Relaxed structures: amorphous Sn45Zn26In18Hf11 oxide

A learned potential made each cell by melting and quenching, and DFT then relaxed it at 0 K.

A cell of the glass, with its volume free (Hf4In6O61Sn17Zn10), relaxed in r2SCAN+rVV10:
98
Lattice="10.6362 0 0 0 10.6362 0 0 0 10.6362" pbc="T T T"
O 7.595 7.688 0.007
Sn 9.193 6.362 0.117
O 5 7.947 0.236
O 1.081 0.494 0.308
O 7.762 4.961 0.261
Zn 2.833 1.422 0.533
O 2.005 8.461 0.756
O 8.534 0.95 0.864
O 6.354 2.92 0.915
Zn 5.881 4.873 0.999
O 3.837 4.896 1.083
Hf 5.087 9.929 1.083
O 0.04 5.811 1.313
Sn 3.527 7.151 1.328
In 0.042 1.792 1.466
O 9.458 3.376 1.453
O 9.585 9.314 1.632
Hf 1.67 4.646 1.718
Zn 0.922 9.631 1.825
O 6.94 9.483 1.891
Zn 6.863 7.518 2.046
O 4.679 0.974 2.136
O 2.102 2.569 2.081
O 4.086 8.799 2.541
O 5.652 6.127 2.572
Sn 6.009 2.365 2.748
O 2.472 6.237 2.707
O 8.591 6.839 2.694
In 9.216 4.838 2.883
Sn 8.423 10.396 2.939
O 10.09 0.777 3.172
O 0.575 4.262 3.348
O 1.924 10.414 3.368
O 7.402 3.887 3.479
Zn 3.202 2.309 3.651
O 4.777 3.589 3.737
O 7.178 1.153 3.791
Zn 1.592 6.923 4.174
Sn 5.999 5.154 4.416
Sn 3.484 9.671 4.386
O 0.254 8.206 4.547
Sn 8.963 7.485 4.614
O 8.274 9.387 4.69
In 0.643 0.802 4.839
O 4.189 1.087 4.942
O 9.993 2.491 5.083
O 9.608 5.561 5.056
O 7.07 6.766 5.057
O 5.247 9.221 5.142
In 8.03 2.411 5.322
O 1.997 2.542 5.287
Sn 0.579 4.074 5.319
O 2.001 5.444 5.411
O 2.72 7.989 5.497
Zn 5.762 0.267 5.853
O 6.882 3.948 5.964
O 2.246 10.457 6.036
O 4.902 5.679 6.208
Zn 5.831 7.763 6.231
O 10.316 10.388 6.399
Sn 0.954 8.808 6.494
O 7.413 0.845 6.574
O 9.407 7.907 6.702
Sn 3.134 1.635 6.756
Sn 3.047 6.304 6.886
Hf 8.426 9.801 7.041
O 10.308 4.107 7.085
In 9.276 5.925 7.327
O 4.648 2.821 7.52
O 4.519 0.291 7.628
O 1.249 7.09 7.614
Sn 6.064 4.284 7.722
O 6.877 8.68 7.692
O 4.219 7.679 7.945
O 2.481 4.631 8.016
O 7.344 5.829 8.048
O 1.586 1.923 8.098
O 1.568 9.465 8.499
Zn 3.59 9.455 8.565
Sn 0.584 3.674 8.767
O 9.169 10.328 8.844
O 6.902 2.726 8.927
Zn 0.414 0.535 9.022
In 6.085 7.279 9.123
Sn 5.349 1.363 9.167
O 10.172 5.483 9.211
O 5.207 5.229 9.316
O 9.853 2.42 9.527
Sn 1.262 7.765 9.63
Sn 3.425 4.436 9.781
O 9.983 8.065 9.974
O 4.025 2.542 10.104
O 6.47 10.542 10.137
O 2.536 6.332 10.207
O 3.912 10.585 10.199
O 1.591 3.741 10.48
Sn 8.173 2.872 10.596
Hf 8.43 9.685 10.59

A cell of the glass, with its volume free (Hf4In6O61Sn17Zn10), relaxed in r2SCAN+rVV10:
98
Lattice="10.8338 0 0 0 10.8338 0 0 0 10.8338" pbc="T T T"
O 6.118 5.488 0.132
Sn 1.133 2.143 0.327
O 10.584 5.832 0.392
Sn 6.266 7.506 0.414
In 4.139 4.807 0.547
O 4.413 10.593 0.599
O 8.482 0.517 0.657
O 10.134 8.69 0.768
O 2.443 5.815 1.143
O 8.121 6.862 1.088
O 0.585 0.294 1.161
O 2.888 2.711 1.194
O 5.608 1.915 1.427
O 2.519 8.849 1.43
In 6.707 3.724 1.539
Zn 9.939 4.6 1.705
O 6.7 8.944 1.844
O 10.804 2.823 1.909
O 4.909 7.031 2.058
In 5.955 0.036 2.242
Sn 0.734 9.434 2.23
Zn 8.696 8.413 2.317
In 9.41 1.232 2.386
O 4.833 4.19 2.566
Sn 2.876 7.134 2.599
O 8.325 4.026 2.697
Sn 3.812 2.516 2.93
O 0.897 7.606 2.983
O 9.816 9.936 3.259
O 7.58 0.935 3.413
O 4.305 0.72 3.497
Hf 5.986 7.815 3.622
O 10.522 5.022 3.76
O 7.917 7.275 3.791
O 1.538 10.264 3.95
Zn 8.464 5.452 3.953
O 2.5 5.872 4.198
O 3.864 8.153 4.216
O 2.324 2.833 4.349
O 6.065 9.684 4.297
O 10.266 1.599 4.503
Sn 0.391 3.353 4.552
Zn 0.646 6.58 4.561
Zn 3.427 10.101 4.576
O 5.658 6.157 4.836
Sn 10.76 10.513 5.115
Sn 7.343 0.057 5.193
Sn 3.722 6.454 5.691
O 8.217 4.864 5.89
O 8.995 10.143 6.016
O 6.486 1.612 6.13
O 10.754 7.315 6.146
Zn 2.959 2.885 6.241
O 3.618 0.109 6.274
O 10.812 4.169 6.422
O 3.684 4.634 6.527
Sn 6.642 6.024 6.596
Zn 7.49 3.133 6.745
O 0.905 9.974 6.771
O 8.141 7.305 6.885
O 1.31 1.907 6.995
O 2.639 7.534 6.957
O 6.543 9.93 6.981
Sn 9.724 5.86 7.095
O 5.135 7.127 7.173
Sn 5.247 0.552 7.47
O 3.995 2.12 7.767
O 6.318 4.43 7.773
Sn 2.299 0.415 7.895
Hf 1.008 8.16 7.856
Hf 8.053 9.052 7.97
O 8.728 2.651 8.102
In 10.799 2.933 8.215
Zn 4.388 4.017 8.302
O 0.477 6.14 8.385
Zn 3.931 7.034 8.643
O 3.942 10.263 8.717
O 9.945 8.368 8.824
O 8.783 5.636 8.918
O 8.725 10.697 8.851
O 1.375 9.935 9.244
O 6.18 1.065 9.269
O 3.371 5.321 9.403
Zn 7.205 4.608 9.515
O 2.07 7.677 9.639
O 7.439 8.122 9.653
Sn 8.16 1.575 9.773
O 2.536 1.32 9.879
O 10.467 1.578 9.854
O 1.066 3.743 9.852
O 4.978 3.373 10.122
Hf 1.47 5.716 10.102
O 4.637 7.955 10.223
In 10.281 10.297 10.235
Sn 9.293 7.09 10.326
Sn 3.175 9.331 10.403
Sn 4.509 1.519 10.491
O 7.953 3.309 10.737

A cell of the glass, with its volume free (Hf5In6O63Sn17Zn10), relaxed in r2SCAN+rVV10:
101
Lattice="10.8039 0 0 0 10.8039 0 0 0 10.8039" pbc="T T T"
O 1.601 5.071 0.025
Sn 3.581 5.517 0.017
O 1.206 2.073 0.052
Sn 4.994 9.993 0.115
Zn 7.599 1.139 0.318
Sn 7.518 5.994 0.294
O 3.175 7.652 0.489
Sn 10.547 0.676 0.663
O 9.83 5.237 0.698
O 5.043 1.171 0.875
Zn 3.027 1.67 0.891
O 8.276 7.672 1.152
O 8.696 10.605 1.262
O 0.872 9.998 1.415
In 0.62 3.798 1.459
O 5.64 8.76 1.572
O 7.314 4.949 1.914
In 10.321 7.058 1.866
O 10.156 2.169 1.997
O 4.344 5.869 2.124
Sn 3.894 7.841 2.449
O 2.194 2.715 2.463
Zn 5.539 1.534 2.697
Hf 7.772 9.202 2.807
O 3.355 9.789 2.832
O 0.079 5.303 3.035
O 9.738 8.63 2.99
O 1.839 7.532 3.096
O 4.885 3.22 3.205
Sn 5.896 4.957 3.24
Zn 1.424 9.516 3.178
O 6.077 10.765 3.566
Zn 0.021 1.723 3.747
O 7.234 7.596 3.843
Zn 9.397 4.478 4.078
Sn 3.043 3.08 4.246
O 8.476 10.38 4.329
O 0.65 0.016 4.361
O 7.562 4.442 4.398
O 4.661 8.14 4.399
Hf 4.389 10.171 4.549
Sn 1.142 6.278 4.575
O 2.692 5.031 4.651
O 3.39 1.114 4.821
Zn 10.041 9.429 4.813
O 9.558 2.586 4.97
O 5.376 5.53 5.115
In 7.995 1.25 5.342
O 1.28 2.543 5.268
O 10.757 7.758 5.354
Sn 6.258 7.41 5.546
O 10.573 5.128 5.588
O 6.35 2.355 5.745
O 2.658 9.647 5.92
O 3.937 3.398 6.024
Hf 1.605 0.616 6.142
Sn 6.88 4.242 6.272
O 2.17 6.793 6.35
O 5.206 10.388 6.501
Hf 10.743 3.509 6.655
Hf 3.476 5.219 6.75
O 7.223 8.716 6.772
In 4.688 1.701 6.909
O 7.31 6.156 6.893
O 0.142 9.924 6.884
O 4.783 7.184 6.998
Sn 0.802 8.022 7.137
O 8.578 3.481 7.244
O 8.174 0.614 7.325
O 0.189 1.587 7.455
O 1.824 4.194 7.472
In 3.752 8.962 7.524
O 2.783 1.245 7.728
O 5.465 4.451 7.739
Zn 8.437 7.502 7.905
O 10.321 6.858 8.134
Sn 6.683 10.218 8.104
Sn 9.878 0.111 8.306
O 5.717 1.253 8.62
Sn 5.709 6.296 8.602
O 2.04 8.509 8.636
O 3.628 5.967 8.841
O 8.747 9.328 8.788
O 10.615 3.879 8.926
In 1.956 2.748 9.016
O 5.088 9.137 9.037
Sn 8.639 3.292 9.234
O 8.401 5.262 9.441
O 7.105 7.394 9.524
O 9.306 1.451 9.848
Sn 10.717 5.773 9.771
O 0.31 10.398 9.803
Zn 5.352 2.576 10.01
O 6.861 10.38 10.243
O 3.634 3.371 10.356
O 5.604 5.497 10.504
O 7.187 2.916 10.553
Sn 1.689 9.041 10.577
Zn 8.297 9.036 10.607
O 3.097 10.511 10.677
O 0.268 7.568 10.765

A cell of the glass, with its volume free (Hf4In6O61Sn17Zn10), relaxed in r2SCAN+rVV10:
98
Lattice="10.6153 0 0 0 10.6153 0 0 0 10.6153" pbc="T T T"
O 6.183 6.22 0.132
Sn 10.253 8.42 0.138
O 4.423 10.514 0.074
Zn 4.78 1.742 0.182
O 9.261 1.213 0.442
O 6.823 8.981 0.367
O 1.424 1.513 0.586
O 10.05 4.055 0.785
In 1.643 3.633 0.936
Sn 5.131 4.708 0.858
In 2.814 9.741 0.996
O 9.072 7.112 1.072
O 2.847 7.652 1.054
Sn 8.316 2.942 1.152
Zn 7.844 10.381 1.164
O 6.698 1.49 1.434
O 3.829 3.103 1.429
Zn 7.136 7.361 1.426
Zn 10.193 5.764 1.787
O 6.882 4.182 1.921
O 9.707 9.744 1.876
Hf 0.196 0.959 2.033
O 1.512 5.324 2.294
O 4.647 5.57 2.648
O 4.036 0.658 2.666
O 1.64 10.221 2.718
Sn 2.952 6.63 2.804
O 9.196 2.091 2.868
O 1.327 2.597 2.938
O 7.053 9.711 2.963
Sn 6.04 0.881 3.235
Sn 3.352 2.509 3.409
O 7.008 6.707 3.369
O 3.913 8.354 3.384
O 9.797 5.015 3.49
O 5.354 2.757 3.833
Hf 6.225 4.668 3.927
In 8.941 9.448 3.962
Sn 3.102 10.063 4.121
O 10.164 7.807 4.242
Zn 8.762 6.443 4.255
O 2.902 4.151 4.352
Hf 0.861 4.456 4.384
In 5.827 8.13 4.412
O 2.071 6.397 4.715
O 10.076 0.429 4.838
O 7.4 1.145 4.766
O 5.129 10.341 4.798
Sn 8.986 2.331 4.943
O 7.891 4.112 4.977
O 2.914 1.241 5.114
O 0.127 2.956 5.466
O 5.351 5.391 5.462
O 7.417 9.02 5.53
O 1.838 9.216 5.461
Sn 0.737 7.385 5.902
Zn 3.521 5.144 5.967
O 0.027 5.468 6.12
O 4.692 7.768 6.094
O 8.177 6.697 6.182
Sn 6.487 0.158 6.302
Sn 0.525 -0.001 6.491
O 5.677 2.042 6.833
O 10.208 8.822 6.785
O 3.15 3.411 6.929
Sn 8.691 4.874 6.854
Sn 3.694 1.488 7.064
O 8.478 2.81 7.169
In 3.374 8.793 7.222
Zn 5.619 6.435 7.26
O 8.16 10.489 7.308
Sn 8.34 8.369 7.406
O 2.293 0.048 7.515
O 4.915 10.326 7.541
O 1.796 7.501 7.679
O 6.764 4.848 7.807
O 0.037 1.07 8.095
O 3.74 5.763 8.059
O 6.591 7.994 8.271
Sn 6.724 2.872 8.398
O 9.146 5.878 8.58
Sn 3.282 3.946 8.852
In 8.897 0.67 9.074
O 3.332 1.879 9.069
O 3.98 8.365 9.242
O 6.724 0.923 9.277
O 9.094 9.105 9.295
Zn 1.54 0.917 9.357
O 1.371 3.886 9.443
Hf 5.702 9.523 9.48
Zn 10.442 4.992 9.616
Zn 7.51 5.624 9.571
Sn 2.64 6.932 9.614
O 5.202 3.478 9.739
O 7.905 3.544 9.894
O 0.72 6.739 10.228
O 1.178 9.614 10.311
O 3.315 5.218 10.589
